Relaxed surfaces of HgCdTeS (R3m)

Miller indices refer to the conventional cell with roughly a = 4.4 Å, c = 21.9 Å. A slab's termination, or an adsorbate's site, needn't be the most stable one. Unless it was free, the lattice is the bulk crystal's, which may come from another functional.

A (11-20) slab with C added as an adsorbate (CCd4Hg4S4Te4), relaxed in RPBE with the first 8 atoms held:
17
Lattice="7.8194 0 0 2.6065 7.3978 0 0 0 21.1518" pbc="T T F"
Te 5.459 6.36 5.604
S 7.841 2.639 6.094
Hg 0.459 0.141 6.348
Cd 5.579 3.704 6.581
S 3.91 2.619 8.197
Cd 1.303 3.327 8.197
Te 9.123 6.241 8.197
Hg 6.516 7.39 8.197
Cd 5.623 3.661 9.955
S 7.846 2.517 10.385
Te 5.301 6.364 10.641
Hg 2.473 6.837 10.743
Cd 9.053 3.558 12.422
Hg 4.095 0.672 13.167
Te 9.085 6.314 13.219
C 2.403 2.116 13.774
S 1.953 1.983 15.313
